Crystal record: Cs2ZrPCl (P-6m2)

This crystal was built from Cs2TiPCl (P-6m2; itself a randomly generated crystal) by replacing Ti by Zr.

We optimised the atoms and lattice with plane-wave r2SCAN in VASP, keeping the symmetry. We then ran revTPSS (VASP) on the result. For comparison we relaxed it with PBEsol (VASP) and the machine-learned potential PET-OMat-S.

Computing times, on virtual CPUs of a shared Intel Xeon server
Method | k-points | One run
r2SCAN (VASP) | 10×10×3 | not given
r2SCAN (GPAW) | 10×10×3 | 1.7 min on 4 CPUs
PBEsol (VASP) | 10×10×3 | not given
revTPSS (VASP) | 10×10×3 | not given
PET-OMat-S | n/a | under 1 s on 1 CPU
One run is the wall time to compute the 5-atom cell from scratch, at fixed geometry with those k-points, plus any analysis of its bands, orbitals and charges, which differs between methods.

The formation energy's elemental references include orthorhombic P. The density of states is a broadened average over interpolated bands, and can be 20% or more from the value at the Fermi level itself.

data_Cs2ZrPCl
_symmetry_space_group_name_H-M 'P-6m2'
_symmetry_Int_Tables_number 187
_cell_length_a 4.45
_cell_length_b 4.45
_cell_length_c 11.912
_cell_angle_alpha 90
_cell_angle_beta 90
_cell_angle_gamma 120
loop_
_atom_site_label
_atom_site_fract_x
_atom_site_fract_y
_atom_site_fract_z
P1 0 0 0.5
Cl1 0.3333 0.6667 0
Zr1 0.6667 0.3333 0.5
Cs1 0 0 0.1899

Property | Method and value
Formation energy (eV/atom) | r2SCAN gives −0.972, PBEsol gives −0.780, PET-OMat-S gives −0.869
Volume per atom (Å³) | r2SCAN gives 40.86, PBEsol gives 38.92, PET-OMat-S gives 40.59
Bulk modulus (GPa) | PET-OMat-S gives 23
Density of states at E_F (states/eV per atom) | r2SCAN gives 0.86, PBEsol gives 1.13, revTPSS gives 1.04

It has no band gap in r2SCAN, and the states at the Fermi level are mainly Zr d.

At 0 K, PET-OMat-S finds no imaginary vibration in a supercell of 80 atoms.